Relaxed surfaces of BeZn3Te4 (I-42m)

Miller indices refer to the conventional cell with roughly a = 6.0 Å, c = 11.9 Å. A slab's termination, or an adsorbate's site, needn't be the most stable one. Unless it was free, the lattice is the bulk crystal's, which may come from another functional.

A (102) slab with H added as an adsorbate (4 Be, 1 H, 16 Te and 12 Zn atoms, net moment 0.3 μB), relaxed in RPBE with the first 16 atoms held:
33
Lattice="6.1278 0 0 0 17.3119 0 0 0 20.9882" pbc="T T F"
Te 1.557 4.36 5.712
Te 1.619 8.834 5.808
Te 1.688 12.825 5.795
Te 1.36 17.285 5.93
Zn 2.753 2.14 6.537
Zn 2.764 6.565 6.517
Zn 2.757 15.127 6.533
Be 2.765 10.815 6.586
Zn 0.192 4.325 8.016
Zn 0.139 8.678 8.049
Zn 0.137 12.973 7.976
Te 4.602 10.837 8.139
Be 0.131 17.304 8.068
Te 4.823 2.053 8.205
Te 4.81 15.251 8.19
Te 4.663 6.484 8.344
Te 1.569 17.254 10.117
Te 1.743 4.405 10.271
Te 1.701 8.507 10.294
Be 3.202 6.476 10.419
Te 1.478 12.939 10.362
Zn 3.226 2.077 10.455
Zn 3.179 10.808 10.549
H 4.664 13.031 10.48
Zn 3.696 14.51 10.59
Be 5.511 13.032 11.658
Zn 5.782 4.323 11.914
Zn 5.784 8.669 11.968
Zn 5.841 17.186 11.96
Te 4.398 6.483 12.559
Te 4.6 2.112 12.737
Te 4.68 10.918 12.736
Te 4.765 15.035 12.967

A (102) slab with H added as an adsorbate (4 Be, 1 H, 16 Te and 12 Zn atoms, net moment 1 μB), relaxed in RPBE with the first 16 atoms held:
33
Lattice="6.1278 0 0 0 17.3119 0 0 0 20.9882" pbc="T T F"
Te 1.557 4.36 5.712
Te 1.619 8.834 5.808
Te 1.688 12.825 5.795
Te 1.36 17.285 5.93
Zn 2.753 2.14 6.537
Zn 2.764 6.565 6.517
Zn 2.757 15.127 6.533
Be 2.765 10.815 6.586
Zn 0.192 4.325 8.016
Zn 0.139 8.678 8.049
Zn 0.137 12.973 7.976
Te 4.602 10.837 8.139
Be 0.131 17.304 8.068
Te 4.823 2.053 8.205
Te 4.81 15.251 8.19
Te 4.663 6.484 8.344
Te 1.598 0.025 10.125
Te 1.76 4.432 10.268
Te 1.782 8.519 10.281
Be 3.223 6.485 10.401
Te 1.494 12.98 10.368
Zn 3.177 15.136 10.426
Zn 3.26 2.17 10.465
Zn 3.201 10.826 10.522
Zn 5.832 -0.001 11.942
Zn 5.823 4.297 11.927
Be 5.765 13.156 11.905
Zn 0.018 8.31 12.245
Te 4.399 6.405 12.568
Te 4.633 15.108 12.682
Te 4.599 2.143 12.786
Te 4.498 11.352 12.8
H 5.938 9.734 13.031

A (102) slab with H added as an adsorbate (4 Be, 1 H, 16 Te and 12 Zn atoms, net moment 0.3 μB), relaxed in RPBE with the first 16 atoms held:
33
Lattice="6.1278 0 0 0 17.3119 0 0 0 20.9882" pbc="T T F"
Te 1.557 4.36 5.712
Te 1.619 8.834 5.808
Te 1.688 12.825 5.795
Te 1.36 17.285 5.93
Zn 2.753 2.14 6.537
Zn 2.764 6.565 6.517
Zn 2.757 15.127 6.533
Be 2.765 10.815 6.586
Zn 0.192 4.325 8.016
Zn 0.139 8.678 8.049
Zn 0.137 12.973 7.976
Te 4.602 10.837 8.139
Be 0.131 17.304 8.068
Te 4.823 2.053 8.205
Te 4.81 15.251 8.19
Te 4.663 6.484 8.344
Te 1.556 0.028 10.164
Te 1.71 4.474 10.323
Te 1.751 8.558 10.281
Te 1.519 12.964 10.343
Be 3.165 6.467 10.358
Zn 3.166 15.151 10.422
Zn 3.309 2.281 10.45
Zn 3.187 10.846 10.492
Zn 5.839 8.789 11.912
Be 5.804 12.968 11.882
Zn 5.738 17.143 11.991
Te 4.554 6.527 12.453
Zn 1.085 2.691 12.563
Te 4.715 10.989 12.705
Te 4.617 14.884 12.678
Te 4.501 2.008 12.846
H 3.382 7.308 13.369

A (102) slab (4 Be, 16 Te and 12 Zn atoms), relaxed in RPBE with the first 16 atoms held:
32
Lattice="6.1278 0 0 0 17.3119 0 0 0 20.9882" pbc="T T F"
Te 1.557 4.36 5.712
Te 1.619 8.834 5.808
Te 1.688 12.825 5.795
Te 1.36 17.285 5.93
Zn 2.753 2.14 6.537
Zn 2.764 6.565 6.517
Zn 2.757 15.127 6.533
Be 2.765 10.815 6.586
Zn 0.192 4.325 8.016
Zn 0.139 8.678 8.049
Zn 0.137 12.973 7.976
Te 4.602 10.837 8.139
Be 0.131 17.304 8.068
Te 4.823 2.053 8.205
Te 4.81 15.251 8.19
Te 4.663 6.484 8.344
Te 1.601 0.006 10.143
Te 1.759 4.436 10.282
Te 1.745 8.548 10.296
Te 1.537 12.963 10.348
Be 3.195 6.496 10.42
Zn 3.202 15.121 10.436
Zn 3.258 2.164 10.472
Zn 3.199 10.825 10.512
Be 5.826 12.986 11.901
Zn 5.817 4.348 11.95
Zn 5.822 8.673 11.955
Zn 5.829 17.236 11.969
Te 4.424 6.515 12.556
Te 4.751 10.976 12.691
Te 4.682 14.967 12.679
Te 4.623 2.128 12.775
